Relaxed structures: Pd3NiSn2Sb6

Biaxial strain was applied to Pd3NiSn2Sb6 in the (10-10) plane. Positive strain is tensile. Indices refer to the conventional cell of the ordered crystal (R-3). The atoms and the rest of the lattice relaxed, so that the only stress is the imposed one.

Pd3NiSn2Sb6 (R-3), +0.5% biaxial strain in the (10-10) plane, relaxed in r2SCAN (VASP):
{"group": "P-1", "cell": {"a": 6.465, "b": 6.493, "c": 6.493, "alpha": 90.56, "beta": 90.17, "gamma": 90.18}, "sites": [["Ni", "1h", 0.5, 0.5, 0.5], ["Pd", "1b", 0, 0, 0.5], ["Pd", "1c", 0, 0.5, 0], ["Pd", "1d", 0.5, 0, 0], ["Sb", "2i", 0.1381, 0.3814, 0.6249], ["Sb", "2i", 0.3745, 0.8616, 0.3796], ["Sb", "2i", 0.3814, 0.3743, 0.1374], ["Sn", "2i", 0.1265, 0.8711, 0.8698]]}

Pd3NiSn2Sb6 (R-3), +0.5% biaxial strain in the (10-10) plane, relaxed in PBEsol (VASP):
{"group": "P-1", "cell": {"a": 6.404, "b": 6.432, "c": 6.432, "alpha": 90.57, "beta": 90.21, "gamma": 90.21}, "sites": [["Ni", "1h", 0.5, 0.5, 0.5], ["Pd", "1b", 0, 0, 0.5], ["Pd", "1c", 0, 0.5, 0], ["Pd", "1d", 0.5, 0, 0], ["Sb", "2i", 0.1399, 0.3794, 0.626], ["Sb", "2i", 0.3735, 0.8597, 0.3774], ["Sb", "2i", 0.3792, 0.3732, 0.139], ["Sn", "2i", 0.1277, 0.8698, 0.8685]]}

Pd3NiSn2Sb6 (R-3), +1% biaxial strain in the (10-10) plane, relaxed in r2SCAN (VASP):
{"group": "P-1", "cell": {"a": 6.454, "b": 6.509, "c": 6.512, "alpha": 90.82, "beta": 90.6, "gamma": 90.65}, "sites": [["Ni", "1h", 0.5, 0.5, 0.5], ["Pd", "1b", 0, 0, 0.5], ["Pd", "1c", 0, 0.5, 0], ["Pd", "1d", 0.5, 0, 0], ["Sb", "2i", 0.1382, 0.3824, 0.625], ["Sb", "2i", 0.3739, 0.8611, 0.3786], ["Sb", "2i", 0.3822, 0.3733, 0.1368], ["Sn", "2i", 0.124, 0.8713, 0.8686]]}

Pd3NiSn2Sb6 (R-3), +1% biaxial strain in the (10-10) plane, relaxed in PBEsol (VASP):
{"group": "P-1", "cell": {"a": 6.394, "b": 6.447, "c": 6.448, "alpha": 90.87, "beta": 90.68, "gamma": 90.71}, "sites": [["Ni", "1h", 0.5, 0.5, 0.5], ["Pd", "1b", 0, 0, 0.5], ["Pd", "1c", 0, 0.5, 0], ["Pd", "1d", 0.5, 0, 0], ["Sb", "2i", 0.14, 0.3806, 0.6261], ["Sb", "2i", 0.3726, 0.8591, 0.3763], ["Sb", "2i", 0.38, 0.3722, 0.1383], ["Sn", "2i", 0.1251, 0.87, 0.8673]]}

Pd3NiSn2Sb6 (R-3), +1.5% biaxial strain in the (10-10) plane, relaxed in r2SCAN (VASP):
{"group": "P-1", "cell": {"a": 6.446, "b": 6.523, "c": 6.531, "alpha": 91.1, "beta": 91.02, "gamma": 91.16}, "sites": [["Ni", "1h", 0.5, 0.5, 0.5], ["Pd", "1b", 0, 0, 0.5], ["Pd", "1c", 0, 0.5, 0], ["Pd", "1d", 0.5, 0, 0], ["Sb", "2i", 0.1383, 0.3834, 0.6251], ["Sb", "2i", 0.3731, 0.8607, 0.3775], ["Sb", "2i", 0.3829, 0.3724, 0.1362], ["Sn", "2i", 0.1214, 0.8716, 0.8672]]}

Pd3NiSn2Sb6 (R-3), +1.5% biaxial strain in the (10-10) plane, relaxed in PBEsol (VASP):
{"group": "P-1", "cell": {"a": 6.382, "b": 6.463, "c": 6.466, "alpha": 91.13, "beta": 91.13, "gamma": 91.19}, "sites": [["Ni", "1h", 0.5, 0.5, 0.5], ["Pd", "1b", 0, 0, 0.5], ["Pd", "1c", 0, 0.5, 0], ["Pd", "1d", 0.5, 0, 0], ["Sb", "2i", 0.14, 0.3815, 0.6264], ["Sb", "2i", 0.372, 0.8585, 0.3752], ["Sb", "2i", 0.381, 0.3712, 0.1378], ["Sn", "2i", 0.1225, 0.87, 0.8663]]}

Pd3NiSn2Sb6 (R-3), +1.5% biaxial strain in the (10-10) plane, other dimensions held, relaxed in r2SCAN (VASP):
{"group": "P-1", "cell": {"a": 6.508, "b": 6.557, "c": 6.557, "alpha": 90.57, "beta": 90.28, "gamma": 90.28}, "sites": [["Ni", "1h", 0.5, 0.5, 0.5], ["Pd", "1b", 0, 0, 0.5], ["Pd", "1c", 0, 0.5, 0], ["Pd", "1d", 0.5, 0, 0], ["Sb", "2i", 0.1374, 0.3822, 0.6251], ["Sb", "2i", 0.3745, 0.862, 0.3801], ["Sb", "2i", 0.3827, 0.374, 0.137], ["Sn", "2i", 0.1254, 0.8708, 0.8691]]}

Pd3NiSn2Sb6 (R-3), +1.5% biaxial strain in the (10-10) plane, other dimensions held, relaxed in PBEsol (VASP):
{"group": "P-1", "cell": {"a": 6.448, "b": 6.496, "c": 6.496, "alpha": 90.56, "beta": 90.29, "gamma": 90.29}, "sites": [["Ni", "1h", 0.5, 0.5, 0.5], ["Pd", "1b", 0, 0, 0.5], ["Pd", "1c", 0, 0.5, 0], ["Pd", "1d", 0.5, 0, 0], ["Sb", "2i", 0.1392, 0.3801, 0.6261], ["Sb", "2i", 0.3736, 0.8601, 0.3778], ["Sb", "2i", 0.3804, 0.373, 0.1388], ["Sn", "2i", 0.1269, 0.8694, 0.8679]]}
